Relaxed structures from a DFT study of P on S's site in free-standing monolayer GeS (puckered)

They can include metastable forms and reference structures, such as a clean host or a free molecule. Learned potentials proposed many of the starting structures, and made any amorphous part.

A slab (Ge50PS49, net moment 1 μB), relaxed in r2SCAN+rVV10:
100
Lattice="17.6653 0 0 0 23.0312 0 0 0 19" pbc="T T F"
Ge 0.054 4.544 8.13
Ge 14.106 4.584 8.132
Ge 3.551 4.56 8.152
Ge 7.054 4.562 8.167
Ge 10.571 4.578 8.151
Ge 0.001 9.159 8.224
Ge 3.52 9.174 8.223
Ge 7.068 9.198 8.215
Ge 10.609 9.18 8.223
Ge 14.145 9.163 8.226
Ge 10.6 18.354 8.247
Ge 14.115 22.931 8.156
Ge 3.54 22.957 8.214
Ge 7.068 22.953 8.196
Ge 10.594 22.959 8.19
Ge 0.001 13.779 8.259
Ge 3.528 13.779 8.258
Ge 7.065 13.772 8.258
Ge 10.605 13.773 8.258
Ge 14.139 13.776 8.257
Ge 0.001 18.403 8.269
Ge 3.534 18.393 8.269
Ge 7.071 18.366 8.251
Ge 14.128 18.374 8.254
Ge 0.008 23.028 8.281
S 1.799 2.946 8.444
S 12.348 2.967 8.42
S 15.889 2.951 8.35
S 5.306 2.947 8.475
S 8.825 2.958 8.461
S 1.76 7.549 8.512
S 15.905 7.544 8.513
S 5.303 7.586 8.491
S 8.834 7.581 8.496
S 12.375 7.559 8.506
S 5.31 21.346 8.525
S 8.84 21.354 8.523
S 12.357 21.352 8.526
S 15.889 21.381 8.507
S 1.765 12.169 8.555
S 5.293 12.166 8.552
S 8.836 12.165 8.551
S 12.374 12.165 8.553
S 15.904 12.167 8.554
S 1.762 16.791 8.575
S 5.297 16.771 8.561
S 8.834 16.751 8.559
S 12.368 16.753 8.554
S 15.906 16.785 8.567
S 1.764 21.377 8.553
S 14.14 5.194 10.448
S 17.661 5.166 10.447
S 3.556 0.646 10.502
S 7.077 0.654 10.483
S 10.606 0.68 10.473
S 14.108 0.695 10.47
Ge 15.962 2.085 10.515
S 10.595 5.247 10.462
S 3.549 5.251 10.461
S 7.065 5.262 10.47
S 0 9.841 10.529
S 3.528 9.842 10.533
S 10.606 9.846 10.531
S 14.14 9.839 10.53
S 7.067 9.854 10.529
S 7.077 19.072 10.549
S 10.599 19.062 10.547
S 14.128 19.075 10.547
S 0.001 14.471 10.561
S 3.53 14.471 10.56
S 7.064 14.457 10.561
S 10.604 14.455 10.562
S 14.139 14.467 10.56
S 3.541 19.084 10.565
S 17.655 19.125 10.566
P 0.049 0.6 10.654
Ge 12.338 2.327 10.732
Ge 1.79 2.257 10.782
Ge 5.298 2.256 10.787
Ge 8.824 2.272 10.769
Ge 1.756 6.8 10.799
Ge 12.38 6.822 10.793
Ge 15.913 6.787 10.792
Ge 5.297 6.866 10.786
Ge 8.83 6.86 10.788
Ge 1.763 11.449 10.849
Ge 12.376 11.449 10.847
Ge 15.904 11.448 10.847
Ge 5.294 11.452 10.847
Ge 8.838 11.455 10.846
Ge 5.312 20.69 10.837
Ge 8.839 20.681 10.834
Ge 12.361 20.666 10.839
Ge 15.882 20.731 10.825
Ge 1.765 16.081 10.87
Ge 5.301 16.075 10.861
Ge 8.834 16.062 10.862
Ge 12.368 16.069 10.858
Ge 15.901 16.08 10.865
Ge 1.776 20.715 10.86

A slab (Ge50PS49, net moment 1 μB), relaxed in r2SCAN+rVV10:
100
Lattice="17.6653 0 0 0 23.0312 0 0 0 19" pbc="T T F"
Ge 0.002 22.894 8.091
Ge 3.583 22.999 8.085
Ge 7.087 22.98 8.112
Ge 10.583 22.979 8.111
Ge 14.086 23 8.086
Ge 7.056 4.59 8.235
Ge 10.614 4.589 8.234
Ge 7.07 18.335 8.161
Ge 10.599 18.336 8.161
Ge 0.002 18.364 8.154
Ge 3.54 18.366 8.182
Ge 14.13 18.367 8.182
Ge 0.002 4.531 8.31
Ge 3.503 4.559 8.279
Ge 14.167 4.559 8.279
Ge 0.002 9.15 8.311
Ge 3.524 9.157 8.305
Ge 7.065 9.169 8.293
Ge 10.605 9.169 8.293
Ge 14.146 9.157 8.304
Ge 0.002 13.757 8.275
Ge 3.527 13.761 8.274
Ge 7.062 13.767 8.273
Ge 10.608 13.767 8.273
Ge 14.142 13.761 8.274
S 1.802 21.347 8.269
S 15.868 21.348 8.268
S 5.324 21.364 8.389
S 8.835 21.358 8.413
S 12.345 21.364 8.387
S 5.295 2.969 8.508
S 8.834 2.984 8.484
S 12.375 2.968 8.508
S 8.835 16.729 8.501
S 1.763 16.777 8.522
S 5.291 16.751 8.52
S 12.379 16.752 8.52
S 15.907 16.778 8.522
S 1.762 2.938 8.604
S 15.907 2.937 8.603
S 1.765 7.545 8.619
S 15.905 7.545 8.62
S 5.299 7.561 8.595
S 8.835 7.564 8.59
S 12.37 7.561 8.595
S 1.765 12.156 8.6
S 5.294 12.162 8.595
S 8.835 12.169 8.59
S 12.375 12.162 8.595
S 15.904 12.156 8.6
P 0.002 0.528 10.357
S 3.576 0.551 10.41
S 7.083 0.621 10.422
S 10.586 0.62 10.421
S 14.094 0.551 10.412
S 7.069 19.08 10.439
S 10.601 19.08 10.44
S 0.002 19.199 10.425
S 3.519 19.148 10.458
S 14.151 19.149 10.458
S 0.002 5.219 10.608
S 3.541 5.232 10.581
S 7.067 5.229 10.553
S 10.602 5.228 10.553
S 14.128 5.231 10.581
S 0.002 9.858 10.61
S 3.534 9.859 10.606
S 7.068 9.866 10.596
S 10.601 9.866 10.596
S 14.135 9.859 10.605
S 0.002 14.496 10.565
S 3.526 14.498 10.565
S 7.063 14.492 10.565
S 10.607 14.493 10.565
S 14.144 14.498 10.565
Ge 1.755 20.815 10.591
Ge 15.916 20.816 10.59
Ge 5.32 20.718 10.713
Ge 8.835 20.686 10.726
Ge 12.349 20.719 10.712
Ge 5.295 2.184 10.78
Ge 8.835 2.228 10.763
Ge 12.374 2.183 10.78
Ge 1.764 16.11 10.837
Ge 5.298 16.108 10.836
Ge 8.835 16.106 10.823
Ge 12.372 16.109 10.836
Ge 15.906 16.111 10.837
Ge 1.78 2.081 10.872
Ge 15.889 2.083 10.871
Ge 1.77 6.824 10.915
Ge 5.304 6.836 10.888
Ge 8.835 6.829 10.881
Ge 12.364 6.836 10.888
Ge 15.899 6.824 10.915
Ge 1.768 11.466 10.905
Ge 5.3 11.47 10.898
Ge 8.835 11.475 10.893
Ge 12.37 11.47 10.898
Ge 15.901 11.466 10.905

A slab (Ge50PS49, charge +1), relaxed in HSE06:
100
Lattice="17.7165 0 0 0 23.2662 0 0 0 19" pbc="T T F"
Ge 14.131 23.063 8.035
Ge 0.138 4.75 8.163
Ge 3.611 4.678 8.165
Ge 7.063 4.658 8.181
Ge 10.531 4.719 8.158
Ge 14.066 4.803 8.176
Ge 0.037 23.172 8.187
Ge 3.551 23.214 8.227
Ge 7.084 23.208 8.203
Ge 10.623 23.213 8.173
S 15.936 3.131 8.251
Ge 0.005 9.267 8.313
Ge 3.533 9.287 8.31
Ge 7.088 9.314 8.301
Ge 10.636 9.275 8.305
Ge 14.179 9.262 8.312
Ge 10.632 13.881 8.348
Ge 14.176 13.877 8.348
Ge 0.002 18.511 8.302
Ge 3.537 18.537 8.328
Ge 7.088 18.536 8.309
Ge 10.629 18.503 8.294
Ge 14.168 18.487 8.282
S 1.817 3.069 8.408
S 12.359 3.124 8.355
Ge 0 13.881 8.354
Ge 3.54 13.886 8.356
Ge 7.084 13.881 8.351
S 5.326 3.027 8.479
S 8.834 3.047 8.451
S 12.385 21.574 8.538
S 15.937 21.58 8.477
S 1.765 7.643 8.588
S 12.411 7.633 8.583
S 15.951 7.636 8.582
S 5.319 7.695 8.561
S 8.854 7.68 8.569
S 12.396 16.901 8.633
S 15.95 16.914 8.639
S 1.768 21.61 8.611
S 5.311 21.608 8.56
S 8.873 21.621 8.55
S 1.771 12.277 8.667
S 5.31 12.275 8.663
S 8.859 12.275 8.658
S 12.404 12.272 8.658
S 15.947 12.271 8.66
S 1.773 16.93 8.664
S 5.312 16.948 8.663
S 8.852 16.927 8.651
Ge 16.056 1.831 10.022
S 10.666 0.786 10.433
S 14.146 0.81 10.39
S 3.548 0.739 10.493
S 7.099 0.711 10.48
S 0 5.228 10.483
S 3.568 5.321 10.487
S 7.081 5.331 10.497
S 10.611 5.306 10.492
S 14.177 5.252 10.498
S -0.001 9.925 10.62
S 3.538 9.93 10.625
S 7.088 9.944 10.622
S 10.637 9.925 10.616
S 14.176 9.919 10.617
S 7.084 14.605 10.648
S 10.628 14.6 10.647
S 14.174 14.599 10.646
S 3.543 19.313 10.616
S 7.096 19.33 10.59
S 10.634 19.292 10.581
S 14.173 19.273 10.566
S 17.694 19.309 10.59
P 0.093 0.691 10.669
Ge 1.838 2.419 10.727
Ge 12.324 2.508 10.652
S -0.002 14.601 10.652
S 3.544 14.61 10.654
Ge 5.328 2.325 10.789
Ge 8.837 2.345 10.756
Ge 5.32 6.943 10.843
Ge 8.84 6.931 10.85
Ge 15.963 6.868 10.843
Ge 15.922 20.905 10.823
Ge 1.779 6.872 10.864
Ge 12.392 6.887 10.863
Ge 8.866 11.542 10.949
Ge 12.407 11.533 10.947
Ge 15.945 11.532 10.948
Ge 12.401 16.204 10.944
Ge 15.943 16.206 10.95
Ge 1.761 20.889 10.921
Ge 5.319 20.935 10.877
Ge 8.874 20.925 10.866
Ge 12.408 20.863 10.868
Ge 1.768 11.537 10.956
Ge 5.309 11.543 10.955
Ge 1.768 16.208 10.965
Ge 5.316 16.215 10.963
Ge 8.858 16.208 10.954

A slab (Ge50PS49, charge +1, net moment 2 μB), relaxed in HSE06:
100
Lattice="17.7165 0 0 0 23.2662 0 0 0 19" pbc="T T F"
Ge 0.009 23.13 8.042
Ge 14.11 23.222 8.025
Ge 7.117 23.227 8.112
Ge 10.615 23.236 8.106
Ge 3.611 23.262 8.084
Ge 7.063 4.661 8.24
Ge 10.582 4.688 8.209
Ge 14.131 4.7 8.213
Ge -0.001 18.5 8.169
Ge 3.541 18.538 8.221
Ge 7.089 18.527 8.212
Ge 10.635 18.506 8.201
Ge 14.174 18.505 8.197
Ge 0.078 4.643 8.259
Ge 3.543 4.623 8.28
Ge 10.631 9.25 8.345
Ge 14.181 9.236 8.346
Ge 7.078 9.263 8.347
Ge 0.003 13.858 8.334
Ge 3.539 13.867 8.339
Ge 7.079 13.877 8.34
Ge 10.632 13.876 8.334
Ge 14.179 13.863 8.33
S 1.796 21.61 8.262
S 15.916 21.619 8.261
S 15.943 3.035 8.379
S 12.38 3.065 8.421
Ge 0.004 9.231 8.356
Ge 3.531 9.242 8.359
S 5.337 21.62 8.405
S 8.877 21.615 8.437
S 12.396 21.623 8.417
S 5.313 3.018 8.512
S 8.841 3.048 8.47
S 1.781 2.99 8.571
S 5.31 7.644 8.637
S 8.852 7.647 8.63
S 12.407 7.624 8.632
S 15.949 7.614 8.644
S 8.859 16.926 8.575
S 12.414 16.92 8.578
S 15.955 16.932 8.578
S 1.767 16.951 8.591
S 5.3 16.954 8.603
S 1.765 7.615 8.661
S 1.772 12.264 8.674
S 5.309 12.273 8.678
S 8.856 12.28 8.671
S 12.404 12.271 8.667
S 15.948 12.262 8.666
P 0.09 0.532 10.353
S 3.585 0.598 10.412
S 7.113 0.659 10.418
S 10.642 0.71 10.401
S 14.135 0.682 10.385
Ge 15.987 2.007 10.419
S 17.708 19.43 10.433
S 14.176 5.229 10.537
S 10.622 5.272 10.543
S 7.089 19.34 10.477
S 10.646 19.317 10.472
S 3.51 19.408 10.489
S 14.204 19.361 10.465
S 17.703 5.22 10.567
S 3.55 5.277 10.587
S 7.081 5.286 10.564
S 10.632 9.937 10.647
S 14.174 9.93 10.646
S 0.001 14.63 10.62
S 3.536 14.644 10.624
S 7.082 14.649 10.624
S 10.634 14.643 10.62
S 14.183 14.633 10.617
Ge 1.748 21.024 10.583
Ge 15.944 21.014 10.597
Ge 12.354 2.36 10.704
S 3.539 9.934 10.662
S 7.086 9.945 10.654
S 17.714 9.93 10.655
Ge 12.399 20.926 10.746
Ge 5.336 20.98 10.735
Ge 1.845 2.184 10.849
Ge 5.331 2.227 10.784
Ge 8.85 2.292 10.752
Ge 8.873 20.934 10.755
Ge 1.762 6.847 10.938
Ge 15.942 6.842 10.913
Ge 5.317 6.895 10.921
Ge 8.852 6.887 10.91
Ge 12.403 6.855 10.907
Ge 1.764 16.24 10.908
Ge 12.41 16.245 10.897
Ge 15.95 16.235 10.899
Ge 5.31 16.254 10.914
Ge 8.861 16.257 10.893
Ge 1.767 11.54 10.973
Ge 5.31 11.547 10.975
Ge 12.405 11.543 10.962
Ge 15.943 11.539 10.964
Ge 8.861 11.55 10.967

A slab (Ge50PS49, net moment 1 μB), relaxed in HSE06:
100
Lattice="17.7165 0 0 0 23.2662 0 0 0 19" pbc="T T F"
Ge 14.153 23.137 8.135
Ge 0.063 4.589 8.162
Ge 3.556 4.594 8.178
Ge 7.064 4.599 8.181
Ge 10.593 4.624 8.16
Ge 14.146 4.633 8.154
Ge 0.002 9.244 8.229
Ge 14.183 9.245 8.224
Ge 3.529 9.259 8.229
Ge 7.084 9.278 8.218
Ge 10.635 9.259 8.219
Ge 7.091 18.541 8.247
Ge 10.629 18.524 8.235
Ge 14.167 18.544 8.243
Ge 3.551 23.183 8.22
Ge 7.089 23.18 8.201
Ge 10.624 23.183 8.187
Ge 0.001 13.911 8.258
Ge 3.537 13.911 8.258
Ge 7.082 13.906 8.254
Ge 10.633 13.906 8.251
Ge 14.18 13.907 8.251
Ge 0 18.577 8.263
Ge 3.545 18.57 8.268
Ge 0.012 23.24 8.271
S 12.382 3.018 8.426
S 15.938 2.994 8.377
S 1.8 2.984 8.483
S 5.315 2.983 8.499
S 8.845 3.001 8.47
S 1.765 7.636 8.526
S 12.408 7.639 8.51
S 15.95 7.629 8.52
S 5.315 7.669 8.504
S 8.855 7.661 8.504
S 8.858 12.298 8.545
S 12.408 12.298 8.545
S 12.401 16.923 8.545
S 1.775 21.594 8.545
S 5.328 21.571 8.528
S 8.866 21.581 8.526
S 12.387 21.57 8.521
S 15.932 21.593 8.491
S 1.769 12.301 8.557
S 5.307 12.299 8.552
S 15.949 12.299 8.552
S 5.312 16.947 8.563
S 8.857 16.923 8.553
S 1.767 16.969 8.578
S 15.952 16.958 8.563
S 14.142 0.698 10.447
S 3.564 0.645 10.505
S 7.099 0.664 10.483
S 10.64 0.7 10.461
Ge 16.016 2.037 10.484
S 17.712 5.246 10.466
S 3.557 5.318 10.476
S 7.082 5.324 10.476
S 10.622 5.309 10.465
S 14.176 5.266 10.458
S 3.538 9.957 10.53
S 7.087 9.966 10.521
S 10.634 9.957 10.517
S 14.177 9.952 10.519
S 17.715 9.954 10.525
S 10.633 14.608 10.548
S 14.178 14.62 10.547
S 7.099 19.269 10.537
S 10.629 19.254 10.528
S 14.166 19.27 10.528
P 0.061 0.572 10.646
S -0.001 14.626 10.553
S 3.539 14.627 10.554
S 7.083 14.612 10.55
S 3.552 19.287 10.556
S 17.704 19.327 10.551
Ge 12.373 2.347 10.725
Ge 1.795 2.258 10.812
Ge 5.308 2.257 10.799
Ge 8.848 2.286 10.768
Ge 1.764 6.874 10.81
Ge 5.311 6.93 10.793
Ge 8.852 6.923 10.79
Ge 12.409 6.89 10.792
Ge 15.955 6.864 10.795
Ge 1.767 11.561 10.844
Ge 5.31 11.565 10.841
Ge 8.862 11.567 10.833
Ge 12.408 11.561 10.832
Ge 15.946 11.56 10.838
Ge 8.86 16.216 10.85
Ge 12.402 16.223 10.843
Ge 1.778 20.918 10.845
Ge 5.33 20.889 10.831
Ge 8.867 20.874 10.827
Ge 12.395 20.855 10.826
Ge 15.924 20.93 10.804
Ge 1.769 16.235 10.865
Ge 5.316 16.229 10.855
Ge 15.944 16.233 10.855

A slab (Ge50PS49, charge -1), relaxed in r2SCAN+rVV10:
100
Lattice="17.6653 0 0 0 23.0312 0 0 0 19" pbc="T T F"
Ge 3.544 22.944 8.133
Ge 14.122 22.945 8.139
Ge 7.073 22.954 8.133
Ge 10.595 22.954 8.137
Ge 0 4.504 8.24
Ge 3.492 4.539 8.22
Ge 14.174 4.539 8.226
Ge 7.048 4.564 8.207
Ge 10.62 4.564 8.21
Ge 3.523 13.783 8.246
Ge 7.062 13.77 8.239
Ge 10.606 13.77 8.242
Ge 7.073 18.326 8.153
Ge 10.594 18.326 8.156
Ge 0 18.434 8.208
Ge 3.546 18.391 8.19
Ge 14.12 18.391 8.195
Ge 0 23.005 8.224
Ge 0 9.166 8.273
Ge 3.518 9.17 8.265
Ge 7.062 9.179 8.258
Ge 10.606 9.179 8.261
Ge 14.148 9.17 8.27
Ge 0 13.789 8.254
Ge 14.143 13.783 8.25
S 1.798 21.332 8.4
S 5.331 21.334 8.418
S 8.834 21.344 8.428
S 12.336 21.334 8.425
S 15.868 21.332 8.404
S 1.768 2.93 8.535
S 15.898 2.929 8.54
S 5.292 2.954 8.485
S 8.834 2.97 8.472
S 12.376 2.954 8.492
S 5.295 7.577 8.549
S 8.834 7.576 8.549
S 8.834 12.165 8.548
S 5.301 16.736 8.477
S 8.834 16.71 8.474
S 12.365 16.736 8.483
S 1.758 16.804 8.511
S 15.907 16.804 8.514
S 1.761 7.565 8.568
S 12.372 7.576 8.555
S 15.905 7.564 8.571
S 1.76 12.178 8.565
S 5.287 12.172 8.552
S 12.38 12.172 8.557
S 15.906 12.178 8.568
S 3.565 0.566 10.436
S 7.077 0.62 10.429
S 10.589 0.62 10.433
S 14.102 0.566 10.443
S 7.08 19.04 10.436
S 10.585 19.04 10.44
S 3.535 5.239 10.53
S 7.063 5.24 10.515
S 10.603 5.24 10.519
S 14.132 5.239 10.536
S 0.001 14.516 10.538
S 3.526 14.508 10.532
S 7.062 14.475 10.528
S 10.604 14.475 10.531
S 14.141 14.508 10.536
S 3.554 19.084 10.463
S 14.113 19.084 10.469
S 0.001 19.17 10.488
P 0.002 0.454 10.555
S 0.001 5.221 10.558
S 0.001 9.876 10.575
S 3.529 9.875 10.566
S 7.064 9.877 10.557
S 10.602 9.877 10.56
S 14.138 9.875 10.571
Ge 5.32 20.668 10.726
Ge 8.832 20.652 10.728
Ge 12.345 20.668 10.732
Ge 1.776 20.791 10.717
Ge 15.891 20.79 10.72
Ge 1.721 2.082 10.846
Ge 5.273 2.188 10.766
Ge 8.832 2.22 10.754
Ge 12.393 2.188 10.773
Ge 5.289 6.837 10.84
Ge 8.833 6.835 10.836
Ge 12.377 6.837 10.845
Ge 8.833 11.484 10.848
Ge 1.767 16.135 10.809
Ge 5.304 16.112 10.787
Ge 8.833 16.086 10.789
Ge 12.362 16.111 10.793
Ge 15.901 16.135 10.812
Ge 15.948 2.081 10.85
Ge 1.76 6.818 10.864
Ge 15.908 6.818 10.867
Ge 1.765 11.483 10.864
Ge 5.294 11.483 10.852
Ge 12.372 11.483 10.857
Ge 15.903 11.483 10.867

A slab (Ge50PS49, charge -1), relaxed in HSE06:
100
Lattice="17.7165 0 0 0 23.2662 0 0 0 19" pbc="T T F"
Ge 3.558 23.152 8.141
Ge 7.094 23.161 8.144
Ge 10.623 23.16 8.143
Ge 14.159 23.151 8.14
Ge 3.498 4.555 8.233
Ge 7.065 4.582 8.217
Ge 10.653 4.582 8.217
Ge 14.22 4.556 8.233
Ge 3.534 13.919 8.249
Ge 7.082 13.907 8.243
Ge 10.635 13.907 8.244
Ge 14.183 13.919 8.249
Ge 7.093 18.501 8.166
Ge 10.623 18.501 8.166
Ge 0 18.616 8.217
Ge 3.556 18.571 8.203
Ge 14.16 18.57 8.203
Ge -0.001 23.217 8.221
Ge 0.001 4.52 8.252
Ge 0 9.249 8.27
Ge 3.529 9.253 8.265
Ge 7.082 9.26 8.257
Ge 10.636 9.259 8.257
Ge 14.188 9.253 8.265
Ge 0 13.925 8.254
S 1.804 21.543 8.398
S 5.349 21.54 8.428
S 12.368 21.54 8.428
S 15.911 21.541 8.399
S 8.859 21.551 8.44
S 5.303 2.975 8.507
S 8.859 2.993 8.487
S 12.414 2.975 8.508
S 8.859 12.301 8.546
S 5.315 16.913 8.486
S 8.858 16.884 8.48
S 12.402 16.913 8.486
S 1.763 16.985 8.519
S 15.954 16.984 8.518
S 1.771 2.948 8.562
S 15.947 2.949 8.563
S 1.767 7.65 8.572
S 15.951 7.65 8.572
S 5.311 7.66 8.553
S 8.859 7.657 8.551
S 12.407 7.659 8.554
S 1.766 12.314 8.564
S 5.303 12.307 8.552
S 12.414 12.307 8.552
S 15.951 12.314 8.564
S 3.575 0.549 10.441
S 14.142 0.548 10.441
S 7.097 0.615 10.433
S 10.619 0.614 10.433
S 7.1 19.229 10.444
S 10.616 19.228 10.444
S 3.545 5.3 10.527
S 7.083 5.298 10.512
S 10.634 5.298 10.512
S 14.173 5.3 10.528
S 7.085 9.988 10.546
S 10.633 9.988 10.547
S 7.082 14.628 10.526
S 10.635 14.628 10.527
S 0 14.671 10.531
S 3.535 14.661 10.528
S 14.182 14.661 10.528
S 3.562 19.282 10.47
S 14.154 19.28 10.47
S 0 19.372 10.487
P 0 0.422 10.553
S 0.001 5.286 10.552
S 0.001 9.988 10.562
S 3.54 9.986 10.556
S 14.178 9.986 10.556
Ge 8.858 20.84 10.733
Ge 5.337 20.862 10.73
Ge 12.379 20.86 10.73
Ge 1.78 20.996 10.711
Ge 15.935 20.993 10.712
Ge 5.283 2.177 10.778
Ge 8.859 2.214 10.759
Ge 12.434 2.176 10.778
Ge 5.305 6.895 10.835
Ge 8.859 6.891 10.83
Ge 12.413 6.895 10.836
Ge 5.31 11.592 10.843
Ge 8.859 11.594 10.837
Ge 12.407 11.592 10.843
Ge 8.858 16.238 10.788
Ge 1.771 16.289 10.807
Ge 5.319 16.264 10.788
Ge 12.398 16.264 10.788
Ge 15.946 16.288 10.807
Ge 1.721 2.058 10.86
Ge 15.996 2.057 10.86
Ge 1.766 6.88 10.86
Ge 15.953 6.88 10.86
Ge 1.77 11.593 10.854
Ge 15.948 11.593 10.854

A slab (Ge50PS49, charge -2, net moment 1 μB), relaxed in r2SCAN+rVV10:
100
Lattice="17.6653 0 0 0 23.0312 0 0 0 19" pbc="T T F"
Ge 10.589 18.304 8.149
Ge 3.549 22.931 8.124
Ge 7.075 22.939 8.118
Ge 10.589 22.939 8.115
Ge 14.117 22.93 8.119
Ge 0.002 4.512 8.23
Ge 3.5 4.545 8.212
Ge 14.168 4.545 8.205
Ge 7.05 4.566 8.192
Ge 10.616 4.566 8.189
Ge 10.602 9.186 8.248
Ge 7.063 13.759 8.24
Ge 10.602 13.759 8.237
Ge 14.137 13.771 8.246
Ge 7.075 18.304 8.153
Ge 0.002 18.41 8.206
Ge 3.553 18.367 8.193
Ge 14.114 18.367 8.187
Ge 0.001 22.994 8.207
Ge 0.002 9.173 8.269
Ge 3.524 9.177 8.264
Ge 7.063 9.187 8.251
Ge 14.143 9.176 8.258
Ge 0.002 13.778 8.258
Ge 3.53 13.771 8.252
S 1.799 21.328 8.404
S 5.333 21.327 8.42
S 8.833 21.335 8.424
S 12.333 21.327 8.415
S 15.868 21.327 8.4
S 1.772 2.94 8.529
S 15.897 2.94 8.525
S 5.294 2.959 8.479
S 8.833 2.975 8.461
S 12.373 2.959 8.473
S 5.299 7.585 8.55
S 8.833 7.586 8.545
S 12.367 7.585 8.544
S 5.305 16.723 8.496
S 8.832 16.7 8.489
S 12.361 16.723 8.49
S 1.762 16.79 8.524
S 15.905 16.791 8.521
S 1.764 7.574 8.568
S 15.904 7.574 8.564
S 1.763 12.175 8.579
S 5.29 12.166 8.568
S 8.833 12.163 8.561
S 12.376 12.167 8.562
S 15.905 12.175 8.575
S 3.566 0.57 10.427
S 7.08 0.62 10.42
S 10.588 0.621 10.417
S 14.101 0.572 10.421
S 7.082 19.036 10.447
S 10.585 19.036 10.444
P 0 0.463 10.534
S 0 5.227 10.548
S 3.539 5.248 10.524
S 7.066 5.245 10.508
S 10.602 5.245 10.505
S 14.128 5.248 10.518
S 3.528 14.499 10.55
S 7.065 14.466 10.547
S 10.603 14.466 10.544
S 14.138 14.499 10.544
S 3.556 19.082 10.469
S 14.109 19.082 10.464
S -0.001 19.161 10.487
S 0 9.872 10.58
S 3.531 9.873 10.577
S 7.067 9.875 10.567
S 10.601 9.874 10.564
S 14.135 9.872 10.57
S 0 14.506 10.551
Ge 8.834 20.642 10.74
Ge 5.327 20.66 10.737
Ge 12.339 20.66 10.732
Ge 1.777 20.776 10.723
Ge 15.886 20.776 10.719
Ge 1.721 2.084 10.838
Ge 15.944 2.085 10.836
Ge 5.279 2.184 10.764
Ge 8.834 2.215 10.751
Ge 12.389 2.187 10.759
Ge 5.296 6.841 10.845
Ge 8.834 6.835 10.84
Ge 12.372 6.84 10.84
Ge 1.768 16.118 10.83
Ge 5.311 16.094 10.818
Ge 8.834 16.068 10.822
Ge 12.357 16.094 10.813
Ge 15.897 16.118 10.827
Ge 1.761 6.822 10.866
Ge 15.904 6.821 10.862
Ge 1.765 11.474 10.885
Ge 5.3 11.474 10.879
Ge 8.835 11.475 10.875
Ge 12.367 11.474 10.874
Ge 15.899 11.474 10.881

A slab (Ge50PS49, charge +1), relaxed in HSE06:
100
Lattice="17.7165 0 0 0 23.2662 0 0 0 19" pbc="T T F"
Ge 17.713 23.17 7.778
Ge 3.67 0.006 8.012
Ge 14.047 0.005 8.019
S 1.825 21.61 7.996
S 15.888 21.608 8.002
Ge -0.001 18.462 8.211
Ge 7.142 23.23 8.164
Ge 10.576 23.23 8.167
Ge 7.06 4.643 8.422
Ge 10.662 4.643 8.424
Ge 7.081 18.531 8.389
Ge 10.633 18.529 8.388
Ge 3.526 18.57 8.368
Ge 14.188 18.567 8.366
S 5.364 21.612 8.401
S 12.353 21.611 8.405
Ge 0 4.527 8.498
Ge 3.475 4.562 8.478
Ge 14.245 4.557 8.484
S 8.859 21.594 8.519
S 5.286 2.985 8.637
S 8.86 3.041 8.606
S 12.434 2.983 8.642
Ge 0 9.21 8.589
Ge 3.533 9.215 8.584
Ge 7.084 9.21 8.576
Ge 10.636 9.209 8.577
Ge 14.185 9.213 8.586
Ge 0 13.86 8.578
Ge 3.539 13.882 8.593
Ge 7.076 13.916 8.61
Ge 10.64 13.916 8.61
Ge 14.178 13.882 8.592
S 1.736 2.893 8.743
S 15.986 2.889 8.751
S 8.856 16.94 8.797
S 1.765 16.983 8.785
S 5.263 17 8.844
S 12.451 16.996 8.84
S 15.951 16.982 8.784
S 1.769 7.601 8.882
S 5.307 7.601 8.863
S 8.86 7.592 8.862
S 12.412 7.599 8.865
S 15.949 7.6 8.884
S 1.772 12.278 8.925
S 5.314 12.302 8.941
S 8.858 12.331 8.944
S 12.403 12.302 8.941
S 15.945 12.278 8.925
P 0.004 0.272 10.155
Ge 1.674 21.24 10.277
Ge 16.033 21.237 10.286
S 3.557 0.436 10.378
S 14.161 0.435 10.385
S 0 19.626 10.409
S 7.101 0.633 10.485
S 10.616 0.633 10.489
S 7.052 19.401 10.619
S 10.66 19.398 10.618
S 3.408 19.639 10.583
S 14.303 19.628 10.582
S 0.002 5.197 10.8
S 3.534 5.197 10.785
S 7.075 5.195 10.758
S 10.644 5.195 10.761
S 14.186 5.196 10.79
Ge 5.335 21.113 10.77
Ge 12.38 21.106 10.773
Ge 1.737 1.868 10.925
Ge 15.985 1.864 10.933
Ge 5.272 2.129 10.87
Ge 12.446 2.128 10.876
Ge 8.859 2.252 10.867
S 0.001 9.92 10.893
S 3.545 9.92 10.889
S 7.09 9.92 10.877
S 10.628 9.921 10.878
S 14.172 9.921 10.889
S 0 14.671 10.858
S 3.52 14.689 10.874
S 7.071 14.717 10.888
S 10.644 14.717 10.887
S 14.196 14.688 10.873
Ge 8.858 20.99 10.866
Ge 5.304 6.802 11.132
Ge 8.859 6.791 11.13
Ge 12.415 6.802 11.135
Ge 1.754 16.285 11.124
Ge 8.857 16.334 11.127
Ge 15.962 16.285 11.123
Ge 1.767 6.801 11.153
Ge 15.954 6.8 11.155
Ge 1.773 11.519 11.218
Ge 5.318 11.52 11.222
Ge 8.858 11.525 11.219
Ge 12.4 11.521 11.222
Ge 15.945 11.52 11.218
Ge 5.289 16.308 11.162
Ge 12.426 16.308 11.159
